Relaxed structures: TiAl(101) on HfO2(−111) (baddeleyite structure)

The metal film is strained to fit the substrate, and the learned potential PET-MAD placed it. DFT then relaxed the substrate's upper half and the film's two nearest planes, with the rest of the film rigid.

The substrate's slab alone (36 Hf and 72 O atoms), relaxed in r2SCAN+rVV10:
108
Lattice="3.222 6.5133 0 -16.8842 6.5133 0 0 0 28.4166" pbc="T T F"
O -15.181 8.103 5.5
O -8.479 8.103 5.5
O -1.777 8.103 5.5
O -2.051 2.442 5.941
O -12.233 8.955 5.941
O -5.531 8.955 5.941
O -10.218 5.781 6.031
O -3.516 5.781 6.031
O -13.698 12.294 6.031
Hf -0.054 1.502 6.378
O -6.609 3.618 6.381
O 0.093 3.618 6.381
Hf -10.236 8.015 6.378
Hf -3.534 8.015 6.378
O -10.089 10.131 6.381
Hf -8.599 4.388 6.647
Hf -1.897 4.388 6.647
Hf -12.079 10.902 6.647
O -13.938 5.974 6.684
O -7.236 5.974 6.684
O -0.534 5.974 6.684
Hf -3.646 1.513 6.936
Hf -12 5.097 6.925
Hf -5.298 5.097 6.925
Hf 1.404 5.097 6.925
Hf -13.828 8.026 6.936
Hf -7.126 8.026 6.936
O -3.848 3.661 7.434
O -14.03 10.174 7.434
O -7.328 10.174 7.434
O -11.832 7.061 7.64
O -5.13 7.061 7.64
O 1.572 7.061 7.64
O -15.767 7.959 7.983
O -9.065 7.959 7.983
O -2.363 7.959 7.983
O -8.364 4.091 8.615
O -1.662 4.091 8.615
O -11.844 10.605 8.615
O -12.285 4.788 8.985
O -5.583 4.788 8.985
O 1.119 4.788 8.985
O -3.37 1.727 9.221
O -13.552 8.24 9.221
O -6.85 8.24 9.221
Hf -3.614 3.913 9.527
Hf -13.796 10.426 9.527
Hf -7.094 10.426 9.527
O -10.112 5.942 9.63
O -3.41 5.943 9.63
O -13.592 12.456 9.63
Hf -12.056 6.828 9.787
Hf -5.354 6.828 9.787
Hf 1.348 6.828 9.787
Hf -15.526 7.497 9.957
Hf -8.824 7.497 9.957
Hf -2.122 7.497 9.957
O -0.588 1.893 10.106
O -10.77 8.407 10.106
O -4.068 8.407 10.106
Hf -7.101 3.93 10.23
Hf -0.399 3.93 10.23
Hf -10.581 10.444 10.23
O -14.008 6.084 10.524
O -7.306 6.084 10.524
O -0.604 6.084 10.524
O -5.117 3.031 10.762
O -15.299 9.545 10.762
O -8.597 9.545 10.762
O -9.042 3.739 11.138
O -2.34 3.739 11.138
O -12.522 10.252 11.138
O -11.809 6.378 11.766
O -5.107 6.378 11.766
O 1.595 6.378 11.766
O -15.741 7.266 12.1
O -9.04 7.266 12.1
O -2.337 7.266 12.1
O -6.851 4.163 12.325
O -0.149 4.163 12.325
O -10.331 10.677 12.325
Hf -5.395 2.723 12.814
Hf 1.307 2.723 12.814
Hf -13.745 6.307 12.821
Hf -7.043 6.307 12.821
Hf -0.341 6.307 12.821
Hf -8.875 9.236 12.814
O -3.459 1.847 13.067
Hf -8.8 3.433 13.105
Hf -2.098 3.433 13.105
O -13.641 8.36 13.067
O -6.939 8.36 13.067
Hf -12.28 9.947 13.105
O -10.789 4.203 13.366
O -4.087 4.203 13.366
Hf -10.636 6.32 13.368
Hf -3.934 6.32 13.368
Hf 2.768 6.32 13.368
O -14.269 10.716 13.366
O -0.474 2.035 13.71
O -10.656 8.548 13.71
O -3.955 8.548 13.71
O -8.645 5.381 13.813
O -1.943 5.381 13.813
O -12.125 11.894 13.813
O -12.393 6.234 14.253
O -5.691 6.234 14.253
O 1.012 6.234 14.253

The strained film alone (40 Al and 40 Ti atoms), relaxed in r2SCAN+rVV10:
80
Lattice="3.222 6.5133 0 -16.8842 6.5133 0 0 0 28.4166" pbc="T T F"
Al -2.043 2.601 16.351
Al -7.43 3.904 16.351
Al -12.818 5.207 16.351
Al -2.764 5.207 16.351
Al -8.152 6.509 16.351
Al 1.901 6.509 16.351
Al -13.539 7.812 16.351
Al -3.486 7.812 16.351
Al -8.874 9.115 16.351
Al -14.261 10.417 16.351
Ti 0.641 1.947 16.509
Ti -4.747 3.25 16.509
Ti -10.134 4.552 16.509
Ti -0.081 4.552 16.509
Ti -5.469 5.855 16.509
Ti -10.856 7.158 16.509
Ti -0.803 7.158 16.509
Ti -6.191 8.46 16.509
Ti -11.578 9.763 16.509
Ti -12.3 12.368 16.509
Al 0.182 0.417 18.775
Ti -2.507 1.069 18.793
Al -0.54 3.022 18.775
Ti -3.229 3.674 18.793
Al -5.927 4.325 18.775
Ti -8.616 4.977 18.793
Ti 1.437 4.977 18.793
Al -11.315 5.627 18.775
Al -1.262 5.628 18.775
Ti -14.004 6.28 18.793
Ti -3.951 6.28 18.793
Al -6.649 6.93 18.775
Ti -9.338 7.582 18.793
Al -12.037 8.233 18.775
Al -1.984 8.233 18.775
Ti -14.726 8.885 18.793
Ti -4.672 8.885 18.793
Al -7.371 9.535 18.775
Ti -10.06 10.188 18.793
Al -12.759 10.838 18.775
Ti -0.973 1.5 21.115
Al -3.667 2.151 21.115
Ti -6.361 2.803 21.115
Al 0.998 3.454 21.115
Ti -1.695 4.105 21.115
Al -4.389 4.757 21.115
Ti -7.083 5.408 21.115
Al -9.777 6.059 21.115
Al 0.277 6.059 21.115
Ti -12.47 6.711 21.115
Ti -2.417 6.711 21.115
Al -15.164 7.362 21.115
Al -5.111 7.362 21.115
Ti -7.805 8.013 21.115
Al -10.498 8.665 21.115
Ti -13.192 9.316 21.115
Al -5.833 9.967 21.115
Ti -8.526 10.619 21.115
Al -11.22 11.27 21.115
Ti -13.914 11.921 21.115
Ti 0.536 1.922 23.423
Al -2.157 2.573 23.423
Ti -4.851 3.224 23.423
Al -7.545 3.876 23.423
Ti -10.239 4.527 23.423
Ti -0.185 4.527 23.423
Al -12.932 5.178 23.423
Al -2.879 5.178 23.423
Ti -5.573 5.83 23.423
Al -8.267 6.481 23.423
Al 1.786 6.481 23.423
Ti -10.96 7.132 23.423
Ti -0.907 7.132 23.423
Al -13.654 7.784 23.423
Al -3.601 7.784 23.423
Ti -6.295 8.435 23.423
Al -8.988 9.086 23.423
Ti -11.682 9.738 23.423
Al -14.376 10.389 23.423
Ti -12.404 12.343 23.423
